Relaxed structures from a DFT study of Os on Mo's site at the 1/2⟨111⟩ edge dislocation in Mo (Im-3m)

They can include metastable forms and reference structures, such as a clean host or a free molecule. Learned potentials proposed many of the starting structures, and made any amorphous part.

The defect in the dipole's cell (Mo608Os), relaxed in PBEsol with the first 428 atoms held:
609
Lattice="39.4671 0 0 0.48 30.9928 -2.5555 0 0 7.6665" pbc="T T T"
Mo 0.737 15.525 -1.279
Mo 19.166 15.548 -1.276
Mo 3.352 15.666 -1.283
Mo 16.553 15.688 -1.271
Mo 5.978 15.79 -1.285
Mo 13.926 15.808 -1.269
Mo 8.623 15.868 -1.281
Mo 11.278 15.875 -1.274
Mo 3.249 20.169 -1.292
Mo 16.651 20.191 -1.264
Mo 5.921 20.255 -1.288
Mo 8.605 20.305 -1.281
Mo 11.294 20.31 -1.274
Mo 13.979 20.27 -1.267
Mo 19.516 24.539 -1.283
Mo 39.84 24.508 -1.276
Mo 3.116 24.606 -1.279
Mo 16.776 24.633 -1.279
Mo 5.853 24.684 -1.278
Mo 8.585 24.732 -1.278
Mo 11.314 24.739 -1.277
Mo 14.043 24.704 -1.277
Mo 22.545 28.731 -1.287
Mo 36.798 28.696 -1.271
Mo 39.632 28.833 -1.274
Mo 19.711 28.874 -1.284
Mo 2.982 28.958 -1.275
Mo 16.897 29.002 -1.282
Mo 5.782 29.067 -1.276
Mo 8.563 29.141 -1.276
Mo 14.105 29.103 -1.283
Mo 11.332 29.156 -1.281
Mo 7.921 9.15 -0.061
Mo 0.536 0.027 -0.001
Mo 17.433 0.123 -0.001
Mo 3.369 0.162 -0.002
Mo 6.193 0.287 -0.003
Mo 14.602 0.259 -0.001
Mo 8.998 0.365 -0.001
Mo 11.792 0.355 -0.001
Mo 26 4.092 0.002
Mo 28.751 4.053 -0.001
Mo 31.499 4.063 -0.003
Mo 34.255 4.121 -0.004
Mo 23.237 4.174 0.003
Mo 37.024 4.211 -0.005
Mo 0.342 4.321 -0.009
Mo 20.457 4.281 0.006
Mo 3.151 4.448 -0.015
Mo 17.654 4.41 0.012
Mo 6.005 4.602 -0.018
Mo 14.806 4.567 0.015
Mo 11.882 4.737 0
Mo 8.942 4.756 -0.001
Mo 26.061 8.509 -0.007
Mo 28.769 8.474 -0.003
Mo 31.477 8.481 0.001
Mo 34.185 8.527 0.005
Mo 23.36 8.578 -0.009
Mo 36.887 8.604 0.007
Mo 20.668 8.673 -0.008
Mo 39.581 8.703 0.005
Mo 2.783 8.817 0
Mo 17.996 8.785 -0.003
Mo 15.368 8.926 0.015
Mo 5.402 8.957 -0.021
Mo 10.372 9.237 0.008
Mo 20.845 13.179 -0.012
Mo 39.395 13.207 0.009
Mo 2.541 13.349 0.006
Mo 18.233 13.32 -0.008
Mo 5.145 13.5 0.004
Mo 15.631 13.474 -0.004
Mo 7.76 13.626 0.002
Mo 13.021 13.609 -0.001
Mo 10.391 13.67 0
Mo 2.426 17.883 -0.013
Mo 18.353 17.864 0.012
Mo 5.066 17.995 -0.012
Mo 15.719 17.981 0.014
Mo 7.724 18.072 -0.007
Mo 10.396 18.096 0.002
Mo 13.065 18.064 0.01
Mo 2.286 22.367 -0.008
Mo 15.813 22.448 0.007
Mo 18.508 22.36 0.006
Mo 4.986 22.452 -0.007
Mo 7.693 22.509 -0.004
Mo 10.401 22.529 0.001
Mo 13.109 22.507 0.004
Mo 21.483 26.634 -0.013
Mo 38.8 26.642 0.008
Mo 2.124 26.756 0.004
Mo 18.688 26.756 -0.007
Mo 4.898 26.854 0.002
Mo 7.657 26.924 0.001
Mo 10.407 26.95 0
Mo 13.156 26.926 -0.003
Mo 15.914 26.857 -0.004
Mo 30.145 30.628 -0.002
Mo 27.348 30.669 -0.003
Mo 32.944 30.681 0
Mo 24.531 30.783 -0.001
Mo 35.763 30.797 -0.001
Mo 21.696 30.924 -0.001
Mo 38.594 30.931 -0.001
Mo 12.836 9.119 0.058
Mo 4.847 6.682 1.25
Mo 7.726 6.818 1.226
Mo 30.587 1.847 1.276
Mo 25.041 1.926 1.281
Mo 27.819 1.855 1.279
Mo 33.362 1.905 1.274
Mo 22.242 2.038 1.281
Mo 36.157 2.006 1.274
Mo 38.969 2.127 1.272
Mo 19.421 2.17 1.283
Mo 2.33 2.26 1.269
Mo 16.58 2.319 1.285
Mo 5.179 2.408 1.269
Mo 8.033 2.543 1.271
Mo 13.721 2.477 1.281
Mo 10.875 2.571 1.279
Mo 25.12 6.316 1.276
Mo 27.85 6.268 1.276
Mo 30.578 6.262 1.276
Mo 33.309 6.298 1.277
Mo 22.385 6.396 1.278
Mo 36.044 6.367 1.277
Mo 19.643 6.496 1.283
Mo 38.785 6.46 1.275
Mo 2.066 6.567 1.267
Mo 16.886 6.612 1.296
Mo 14.068 6.742 1.31
Mo 11.056 6.852 1.3
Mo 22.534 10.842 1.262
Mo 38.594 10.906 1.29
Mo 1.764 11.03 1.288
Mo 19.887 10.957 1.265
Mo 17.268 11.093 1.27
Mo 4.369 11.178 1.281
Mo 14.681 11.264 1.281
Mo 6.945 11.353 1.271
Mo 12.107 11.42 1.286
Mo 9.524 11.462 1.274
Mo 1.608 15.573 1.275
Mo 17.425 15.642 1.284
Mo 4.225 15.71 1.271
Mo 6.857 15.822 1.271
Mo 14.804 15.772 1.287
Mo 9.509 15.879 1.276
Mo 12.163 15.86 1.284
Mo 1.477 20.097 1.264
Mo 4.138 20.201 1.263
Mo 14.872 20.248 1.29
Mo 17.538 20.157 1.291
Mo 6.814 20.276 1.27
Mo 9.502 20.311 1.276
Mo 12.19 20.302 1.284
Mo 1.288 24.542 1.279
Mo 4.029 24.635 1.277
Mo 17.689 24.604 1.276
Mo 6.765 24.704 1.276
Mo 9.495 24.739 1.278
Mo 12.223 24.732 1.278
Mo 14.953 24.684 1.278
Mo 23.495 28.68 1.269
Mo 37.745 28.743 1.284
Mo 20.653 28.828 1.27
Mo 1.106 28.876 1.282
Mo 3.917 28.997 1.28
Mo 17.833 28.961 1.272
Mo 6.712 29.097 1.28
Mo 12.255 29.145 1.275
Mo 15.033 29.074 1.272
Mo 9.486 29.154 1.278
Mo 37.95 4.246 2.55
Mo 1.275 4.361 2.545
Mo 4.096 4.495 2.539
Mo 6.971 4.659 2.537
Mo 26.964 8.493 2.55
Mo 21.564 8.639 2.547
Mo 24.26 8.552 2.547
Mo 6.254 9.014 2.521
Mo 8.748 9.203 2.507
Mo 19.102 13.271 2.546
Mo 3.303 17.923 2.542
Mo 5.95 18.025 2.544
Mo 3.185 22.398 2.547
Mo 5.887 22.475 2.549
Mo 19.617 26.718 2.547
Mo 1.48 0.072 2.554
Mo 18.378 0.075 2.554
Mo 4.312 0.206 2.554
Mo 15.544 0.216 2.554
Mo 7.13 0.321 2.553
Mo 12.727 0.331 2.556
Mo 9.93 0.373 2.554
Mo 24.16 4.143 2.558
Mo 26.917 4.074 2.557
Mo 29.666 4.051 2.554
Mo 32.417 4.078 2.552
Mo 35.176 4.148 2.552
Mo 21.386 4.243 2.561
Mo 18.592 4.365 2.566
Mo 15.761 4.51 2.57
Mo 12.871 4.684 2.567
Mo 9.923 4.78 2.555
Mo 29.671 8.472 2.554
Mo 32.38 8.492 2.558
Mo 35.087 8.55 2.561
Mo 37.787 8.635 2.562
Mo 1.008 8.739 2.56
Mo 18.882 8.746 2.551
Mo 3.665 8.86 2.552
Mo 16.235 8.876 2.562
Mo 13.665 9.045 2.599
Mo 11.18 9.222 2.593
Mo 0.801 13.253 2.564
Mo 3.409 13.399 2.561
Mo 16.498 13.422 2.551
Mo 6.015 13.547 2.559
Mo 13.892 13.569 2.553
Mo 8.635 13.652 2.557
Mo 11.269 13.661 2.556
Mo 16.6 17.945 2.569
Mo 13.952 18.041 2.567
Mo 8.614 18.086 2.55
Mo 11.287 18.092 2.56
Mo 16.712 22.421 2.562
Mo 8.596 22.52 2.553
Mo 11.304 22.526 2.557
Mo 14.012 22.491 2.56
Mo 39.732 26.682 2.562
Mo 3.05 26.791 2.558
Mo 16.837 26.826 2.55
Mo 5.819 26.882 2.557
Mo 8.574 26.938 2.556
Mo 11.323 26.948 2.554
Mo 14.074 26.907 2.552
Mo 28.282 30.645 2.554
Mo 31.076 30.636 2.555
Mo 25.472 30.74 2.554
Mo 33.881 30.716 2.556
Mo 36.706 30.841 2.555
Mo 22.642 30.876 2.555
Mo 39.539 30.976 2.555
Mo 28.742 1.844 3.833
Mo 25.969 1.896 3.836
Mo 31.511 1.86 3.83
Mo 34.292 1.935 3.829
Mo 23.177 1.997 3.836
Mo 37.092 2.045 3.829
Mo 20.364 2.124 3.837
Mo 0.443 2.17 3.827
Mo 3.277 2.308 3.824
Mo 17.53 2.267 3.84
Mo 14.674 2.425 3.839
Mo 6.132 2.458 3.825
Mo 8.98 2.568 3.826
Mo 11.822 2.555 3.837
Mo 26.031 6.296 3.831
Mo 28.759 6.262 3.831
Mo 31.488 6.269 3.831
Mo 34.22 6.318 3.832
Mo 23.297 6.366 3.832
Mo 36.957 6.397 3.832
Mo 0.233 6.494 3.828
Mo 20.558 6.461 3.835
Mo 2.987 6.605 3.816
Mo 17.809 6.572 3.845
Mo 5.788 6.724 3.801
Mo 8.73 6.847 3.791
Mo 36.823 10.834 3.845
Mo 20.767 10.916 3.819
Mo 39.476 10.945 3.845
Mo 18.138 11.045 3.824
Mo 2.636 11.076 3.842
Mo 5.231 11.236 3.833
Mo 15.54 11.203 3.832
Mo 7.805 11.399 3.826
Mo 12.967 11.376 3.841
Mo 10.387 11.468 3.835
Mo 2.48 15.62 3.828
Mo 18.296 15.595 3.837
Mo 15.679 15.732 3.841
Mo 5.101 15.752 3.825
Mo 7.739 15.848 3.828
Mo 13.045 15.837 3.841
Mo 10.394 15.881 3.835
Mo 2.362 20.134 3.819
Mo 18.423 20.121 3.846
Mo 5.028 20.23 3.821
Mo 15.762 20.221 3.846
Mo 7.709 20.293 3.827
Mo 10.398 20.313 3.834
Mo 13.085 20.288 3.841
Mo 2.202 24.575 3.833
Mo 18.602 24.572 3.83
Mo 4.942 24.661 3.832
Mo 7.675 24.72 3.832
Mo 10.405 24.741 3.833
Mo 13.133 24.72 3.833
Mo 15.864 24.66 3.832
Mo 35.848 28.646 3.84
Mo 21.598 28.781 3.825
Mo 38.689 28.789 3.839
Mo 2.045 28.918 3.836
Mo 18.771 28.919 3.827
Mo 4.851 29.034 3.835
Mo 15.964 29.04 3.828
Mo 7.638 29.122 3.835
Mo 13.179 29.128 3.829
Mo 10.409 29.159 3.832
Mo 15.018 6.695 3.86
Mo 12.106 6.833 3.881
Mo 19.324 0.027 5.11
Mo 2.425 0.117 5.11
Mo 5.254 0.248 5.109
Mo 16.488 0.17 5.109
Mo 8.065 0.348 5.109
Mo 13.663 0.298 5.111
Mo 10.86 0.369 5.109
Mo 25.081 4.116 5.113
Mo 27.834 4.061 5.111
Mo 30.582 4.054 5.108
Mo 33.335 4.097 5.107
Mo 22.313 4.207 5.115
Mo 36.099 4.179 5.106
Mo 19.526 4.322 5.119
Mo 38.878 4.283 5.103
Mo 2.211 4.403 5.099
Mo 5.047 4.546 5.093
Mo 16.71 4.458 5.126
Mo 13.843 4.626 5.127
Mo 7.948 4.712 5.099
Mo 10.895 4.772 5.108
Mo 25.16 8.528 5.103
Mo 27.866 8.482 5.106
Mo 30.574 8.474 5.11
Mo 33.283 8.508 5.114
Mo 22.462 8.607 5.102
Mo 35.988 8.576 5.117
Mo 19.774 8.708 5.104
Mo 38.685 8.668 5.117
Mo 1.898 8.776 5.114
Mo 17.114 8.829 5.112
Mo 4.54 8.907 5.101
Mo 14.512 8.981 5.139
Mo 7.095 9.082 5.061
Mo 9.574 9.234 5.087
Mo 19.972 13.224 5.099
Mo 38.521 13.163 5.121
Mo 1.672 13.3 5.119
Mo 4.277 13.45 5.115
Mo 17.365 13.37 5.104
Mo 14.762 13.523 5.107
Mo 6.886 13.59 5.114
Mo 12.146 13.64 5.111
Mo 9.513 13.667 5.112
Mo 1.55 17.84 5.099
Mo 17.478 17.906 5.124
Mo 4.184 17.96 5.098
Mo 14.837 18.013 5.123
Mo 6.836 18.051 5.101
Mo 9.504 18.094 5.109
Mo 12.177 18.081 5.118
Mo 1.388 22.334 5.103
Mo 4.085 22.426 5.103
Mo 17.611 22.392 5.118
Mo 6.79 22.494 5.105
Mo 9.499 22.527 5.11
Mo 12.207 22.519 5.113
Mo 14.913 22.471 5.117
Mo 1.196 26.72 5.116
Mo 20.548 26.677 5.101
Mo 3.974 26.824 5.113
Mo 17.761 26.792 5.105
Mo 6.739 26.905 5.112
Mo 9.491 26.947 5.111
Mo 12.239 26.94 5.108
Mo 14.993 26.884 5.107
Mo 29.214 30.631 5.111
Mo 26.411 30.701 5.109
Mo 32.009 30.654 5.112
Mo 23.587 30.829 5.11
Mo 34.821 30.755 5.111
Mo 37.65 30.886 5.111
Mo 20.75 30.972 5.11
Mo 12.011 9.179 5.168
Mo 6.746 6.771 6.35
Mo 29.665 1.842 6.388
Mo 26.895 1.872 6.391
Mo 32.435 1.88 6.385
Mo 24.11 1.959 6.391
Mo 35.223 1.969 6.385
Mo 21.304 2.08 6.392
Mo 38.03 2.085 6.383
Mo 1.385 2.214 6.382
Mo 18.477 2.218 6.394
Mo 4.227 2.357 6.38
Mo 15.628 2.372 6.396
Mo 7.084 2.505 6.384
Mo 12.77 2.521 6.391
Mo 9.927 2.575 6.386
Mo 24.209 6.34 6.387
Mo 26.94 6.28 6.386
Mo 29.668 6.26 6.387
Mo 32.398 6.281 6.387
Mo 35.132 6.341 6.387
Mo 21.472 6.427 6.389
Mo 37.871 6.428 6.387
Mo 1.149 6.53 6.381
Mo 18.727 6.533 6.397
Mo 3.913 6.644 6.367
Mo 15.956 6.653 6.412
Mo 13.098 6.794 6.433
Mo 9.837 6.851 6.375
Mo 21.649 10.878 6.373
Mo 37.71 10.868 6.401
Mo 0.888 10.987 6.401
Mo 19.011 11 6.377
Mo 3.505 11.125 6.396
Mo 16.403 11.146 6.383
Mo 6.089 11.297 6.385
Mo 13.826 11.325 6.396
Mo 8.665 11.438 6.381
Mo 11.248 11.452 6.396
Os 29.687 19.516 -1.28
Mo 27.089 19.627 -1.296
Mo 32.285 19.603 -1.262
Mo 24.526 19.798 -1.283
Mo 34.849 19.767 -1.272
Mo 37.435 19.927 -1.285
Mo 21.935 19.954 -1.271
Mo 0.597 20.057 -1.291
Mo 19.305 20.083 -1.266
Mo 27.97 24.155 -1.324
Mo 25.058 24.303 -1.308
Mo 22.266 24.427 -1.293
Mo 37.086 24.398 -1.262
Mo 28.253 28.444 -1.282
Mo 31.095 28.432 -1.273
Mo 33.942 28.543 -1.273
Mo 25.401 28.573 -1.285
Mo 31.344 24.138 -1.239
Mo 34.284 24.276 -1.246
Mo 26.404 21.951 -0.052
Mo 28.786 12.911 -0.006
Mo 31.458 12.917 0.004
Mo 26.119 12.959 -0.013
Mo 34.121 12.978 0.01
Mo 23.473 13.056 -0.015
Mo 36.768 13.08 0.012
Mo 28.798 17.33 0.006
Mo 26.18 17.433 -0.005
Mo 31.426 17.367 -0.009
Mo 34.055 17.457 -0.001
Mo 23.574 17.577 0.001
Mo 36.663 17.603 -0.003
Mo 20.969 17.727 0.007
Mo 39.271 17.75 -0.009
Mo 28.881 21.785 -0.037
Mo 31.319 21.772 0.044
Mo 33.814 21.991 0.04
Mo 23.836 22.123 -0.011
Mo 36.407 22.143 0.006
Mo 21.19 22.254 0.002
Mo 39.064 22.264 -0.005
Mo 30.153 26.218 -0.002
Mo 27.204 26.313 -0.013
Mo 33.101 26.34 0.016
Mo 24.314 26.488 -0.016
Mo 35.977 26.507 0.015
Mo 27.973 19.58 1.231
Mo 26.007 24.254 1.244
Mo 27.882 10.699 1.271
Mo 30.57 10.691 1.278
Mo 33.258 10.726 1.285
Mo 25.201 10.754 1.264
Mo 35.934 10.802 1.29
Mo 27.906 15.133 1.277
Mo 30.561 15.126 1.277
Mo 25.269 15.229 1.268
Mo 33.21 15.187 1.28
Mo 35.845 15.293 1.285
Mo 22.647 15.357 1.27
Mo 38.463 15.43 1.28
Mo 20.036 15.499 1.277
Mo 30.547 19.542 1.294
Mo 33.121 19.646 1.296
Mo 25.392 19.734 1.269
Mo 35.702 19.825 1.277
Mo 22.804 19.905 1.281
Mo 20.185 20.042 1.288
Mo 38.309 19.973 1.268
Mo 29.028 24.159 1.262
Mo 32.341 24.175 1.324
Mo 35.227 24.32 1.306
Mo 23.189 24.387 1.257
Mo 38.006 24.436 1.288
Mo 20.43 24.503 1.271
Mo 29.2 28.429 1.274
Mo 26.354 28.522 1.272
Mo 32.041 28.457 1.282
Mo 34.895 28.593 1.284
Mo 27.007 12.939 2.544
Mo 24.354 13.021 2.542
Mo 21.719 13.136 2.542
Mo 37.53 17.653 2.549
Mo 0.676 17.795 2.545
Mo 29.7 21.76 2.546
Mo 27.238 21.875 2.493
Mo 24.706 22.073 2.535
Mo 0.491 22.3 2.549
Mo 25.272 26.43 2.54
Mo 22.421 26.589 2.541
Mo 29.676 12.903 2.553
Mo 32.347 12.933 2.562
Mo 35.005 13.009 2.565
Mo 37.646 13.12 2.567
Mo 29.681 17.335 2.555
Mo 27.056 17.397 2.553
Mo 32.309 17.38 2.557
Mo 24.443 17.526 2.555
Mo 34.926 17.502 2.554
Mo 21.84 17.679 2.561
Mo 19.227 17.819 2.565
Mo 32.149 21.845 2.618
Mo 34.669 22.045 2.579
Mo 22.078 22.214 2.555
Mo 37.288 22.186 2.556
Mo 19.405 22.326 2.561
Mo 31.134 26.244 2.554
Mo 28.19 26.266 2.555
Mo 34.065 26.397 2.571
Mo 36.923 26.555 2.569
Mo 26.093 10.731 3.822
Mo 28.778 10.692 3.828
Mo 31.467 10.697 3.835
Mo 34.151 10.748 3.842
Mo 23.421 10.809 3.818
Mo 28.796 15.13 3.83
Mo 31.452 15.126 3.831
Mo 26.151 15.201 3.828
Mo 34.093 15.214 3.841
Mo 23.52 15.312 3.824
Mo 36.72 15.337 3.839
Mo 20.906 15.451 3.829
Mo 39.334 15.477 3.834
Mo 28.825 19.554 3.814
Mo 26.254 19.673 3.814
Mo 33.983 19.704 3.842
Mo 23.671 19.854 3.833
Mo 36.568 19.878 3.828
Mo 21.061 19.999 3.841
Mo 39.184 20.016 3.822
Mo 26.985 24.199 3.791
Mo 30.212 24.156 3.838
Mo 24.119 24.346 3.807
Mo 21.347 24.466 3.823
Mo 38.924 24.473 3.839
Mo 30.147 28.425 3.835
Mo 27.304 28.478 3.829
Mo 32.99 28.496 3.838
Mo 24.448 28.626 3.825
Mo 31.4 19.563 3.877
Mo 33.324 24.226 3.872
Mo 36.159 24.36 3.855
Mo 27.896 12.921 5.102
Mo 30.568 12.909 5.112
Mo 25.236 12.989 5.097
Mo 33.236 12.95 5.12
Mo 35.888 13.042 5.122
Mo 22.595 13.094 5.096
Mo 30.564 17.324 5.105
Mo 27.938 17.379 5.118
Mo 33.186 17.413 5.114
Mo 25.312 17.48 5.111
Mo 22.707 17.628 5.113
Mo 35.796 17.552 5.108
Mo 38.401 17.702 5.103
Mo 20.1 17.775 5.119
Mo 28.069 21.801 5.057
Mo 30.513 21.773 5.133
Mo 25.565 22.021 5.075
Mo 35.535 22.095 5.124
Mo 22.96 22.171 5.105
Mo 38.175 22.227 5.108
Mo 20.3 22.29 5.115
Mo 29.178 26.229 5.116
Mo 32.123 26.284 5.12
Mo 26.233 26.371 5.095
Mo 23.365 26.54 5.095
Mo 35.026 26.455 5.126
Mo 37.863 26.6 5.122
Mo 32.983 21.914 5.169
Mo 26.987 10.713 6.379
Mo 29.674 10.689 6.386
Mo 32.363 10.71 6.393
Mo 24.31 10.779 6.374
Mo 35.044 10.772 6.4
Mo 29.678 15.123 6.386
Mo 27.029 15.166 6.381
Mo 32.331 15.156 6.393
Mo 24.393 15.268 6.379
Mo 34.971 15.251 6.396
Mo 21.776 15.404 6.382
Mo 37.591 15.383 6.393
